Relaxed crystal structures

BaSrSiO4 (P-3m1), relaxed in r2SCAN:
{"group": "P-3m1", "cell": {"a": 5.817, "c": 7.45}, "sites": [["Sr", "1a", 0, 0, 0], ["Sr", "1b", 0, 0, 0.5], ["Ba", "2d", "1/3", "2/3", 0.8269], ["Si", "2d", "1/3", "2/3", 0.294], ["O", "2d", "1/3", "2/3", 0.5089], ["O", "6i", 0.1814, 0.8186, 0.2125]]}
